Relaxed structures: CF on GaTe

In the stack, the two sheets are strained by up to about 3% to share a cell.

The stack (C14F14Ga6Te6), relaxed in r2SCAN+rVV10:
40
Lattice="6.9283 0 0 -3.4641 6.0001 0 0 0 25.5348" pbc="T T F"
Te 2.309 0 6.98
Te -1.155 2 6.98
Te 2.309 4 6.98
Ga 0 0 8.27
Ga 3.464 2 8.269
Ga 0 4 8.269
Ga 0 0 10.683
Ga 3.464 2 10.683
Ga 0 4 10.683
Te 2.311 0 11.97
Te 5.772 2 11.972
Te 2.309 3.999 11.972
F 4.268 0.741 15.296
F -0.184 1.598 15.299
F 2.29 2.455 15.297
F 4.764 3.314 15.297
F 0.311 4.17 15.295
F 2.785 5.029 15.299
F -1.671 5.884 15.301
C 4.269 0.742 16.675
C -0.184 1.598 16.677
C 2.29 2.455 16.675
C 4.764 3.313 16.675
C 0.31 4.17 16.674
C 2.785 5.028 16.677
C -1.67 5.885 16.679
C 0.31 0.17 17.16
C 2.784 1.027 17.158
C 5.259 1.885 17.157
C 0.805 2.741 17.157
C 3.279 3.598 17.157
C -1.175 4.456 17.157
C 1.3 5.313 17.157
F 0.31 0.17 18.536
F 2.785 1.029 18.533
F 5.258 1.885 18.532
F 0.805 2.742 18.532
F 3.279 3.597 18.532
F -1.173 4.454 18.533
F 1.299 5.312 18.532
